Relaxed point defects in Y4Ir2N (Fd-3m)

Each is one defect in a periodic cell, named by the atoms that it adds and removes. Nearby atoms may have rearranged, and its site needn't be the most stable one. Unless it was free, the lattice is the bulk crystal's, which may come from another functional.

One interstitial He atom (HeIr8N4Y16, net moment 1.1 μB), relaxed in r2SCAN with the lattice free:
29
Lattice="-0.0002 -6.5255 -6.5256 0.0002 -6.5255 6.5256 -6.5258 0 -6.5258" pbc="T T T"
Ir -6.036 -5.943 -10.301
Y -3.276 -6.513 -9.732
Y -5.808 -8.111 -8.133
Y -4.941 -4.848 -7.392
Ir -2.834 -6.954 -6.977
Y -3.276 -9.709 -6.535
Y -0.079 -6.513 -6.535
N -3.348 -3.256 -6.463
Ir -6.035 -10.279 -5.965
Y -4.941 -7.37 -4.87
He -4.938 -4.849 -4.873
Y -2.419 -4.848 -4.87
Y -4.941 -2.327 -4.87
Y -1.678 -8.111 -4.003
Ir -3.846 -10.279 -3.776
N -3.348 -6.441 -3.278
Y -0.08 -3.183 -3.205
Ir -2.835 -2.742 -2.765
Y -4.941 -4.848 -2.349
Y -1.678 -10.507 -1.607
Y -4.073 -8.111 -1.607
Y -1.678 -5.716 -1.607
Ir -0.52 -2.742 -0.45
N -0.007 -6.441 0.063
Ir -3.845 -5.943 0.56
Y -1.678 -8.111 0.788
Y -0.936 -4.848 1.655
N -0.007 -3.256 3.247
Ir -0.521 -6.954 3.762
